Relaxed structures: Fm-3m Cu(100) on Pm-3m FeNi3(100)

2 cells of Cu(100) on 1 of FeNi3(100), with [010] along [010]; the film is strained by −1.8% and −1.8% in the plane and +2.3% along its normal. The learned potential PET-MAD placed the film on the substrate, for up to three pairs of terminations. DFT then relaxed up to 6 Å on each side of the interface, with the rest of the substrate held and the rest of the film rigid, and the same atoms of each slab alone.

The interface (Cu14Fe4Ni12), relaxed in r2SCAN+rVV10:
30
Lattice="3.5046 0 0 0 3.5046 0 0 0 38.4" pbc="T T F"
Ni 1.752 0 6.774
Ni 0 1.752 6.774
Fe 0 0 8.526
Ni 1.752 1.752 8.526
Ni 1.752 0 10.278
Ni 0 1.752 10.278
Fe 0 0 12.031
Ni 1.752 1.752 12.031
Ni 1.752 0 13.783
Ni 0 1.752 13.783
Fe 0.001 0.001 15.535
Ni 1.754 1.753 15.53
Ni 1.755 0.002 17.284
Ni 0.002 1.754 17.284
Fe 0.004 0.003 19.022
Ni 1.756 1.756 19.015
Cu 1.757 0.005 20.862
Cu 0.005 1.757 20.862
Cu 0.006 0.006 22.682
Cu 1.758 1.758 22.671
Cu 1.759 0.006 24.486
Cu 0.007 1.758 24.487
Cu 0.007 0.006 26.296
Cu 1.759 1.758 26.296
Cu 1.759 0.007 28.094
Cu 0.007 1.759 28.094
Cu 0.005 0.005 29.909
Cu 1.757 1.758 29.909
Cu 1.757 0.004 31.67
Cu 0.004 1.757 31.67

The strained slab of Fm-3m Cu(100) alone (Cu14), relaxed in r2SCAN+rVV10:
14
Lattice="3.5046 0 0 0 3.5046 0 0 0 24" pbc="T T F"
Cu 1.757 0.001 6.623
Cu 0.005 1.755 6.624
Cu 0.002 0.002 8.39
Cu 1.754 1.755 8.388
Cu 1.755 0.003 10.204
Cu 0.003 1.754 10.205
Cu 0.004 0.002 12.002
Cu 1.756 1.754 12.002
Cu 1.756 0.003 13.8
Cu 0.004 1.755 13.8
Cu 0.002 0.001 15.614
Cu 1.754 1.753 15.614
Cu 1.754 0 17.377
Cu 0.002 1.753 17.377

The interface (Cu14Fe4Ni12), relaxed in r2SCAN+rVV10:
30
Lattice="3.5046 0 0 0 3.5046 0 0 0 38.4" pbc="T T F"
Fe 0 0 6.8
Ni 1.752 1.752 6.8
Ni 1.752 0 8.552
Ni 0 1.752 8.552
Fe 0 0 10.304
Ni 1.752 1.752 10.304
Ni 1.752 0 12.057
Ni 0 1.752 12.057
Fe 0 0 13.809
Ni 1.752 1.752 13.809
Ni 1.754 0.001 15.56
Ni 0.001 1.753 15.56
Fe 0.002 0.002 17.335
Ni 1.755 1.754 17.309
Ni 1.756 0.002 19.029
Ni 0.003 1.754 19.029
Cu 0.004 0.003 20.818
Cu 1.757 1.755 20.811
Cu 1.758 0.003 22.624
Cu 0.005 1.755 22.624
Cu 0.006 0.003 24.434
Cu 1.758 1.755 24.438
Cu 1.758 0.003 26.244
Cu 0.006 1.755 26.244
Cu 0.006 0.004 28.042
Cu 1.758 1.756 28.042
Cu 1.756 0.002 29.857
Cu 0.003 1.754 29.857
Cu 0.003 0.001 31.619
Cu 1.756 1.753 31.619
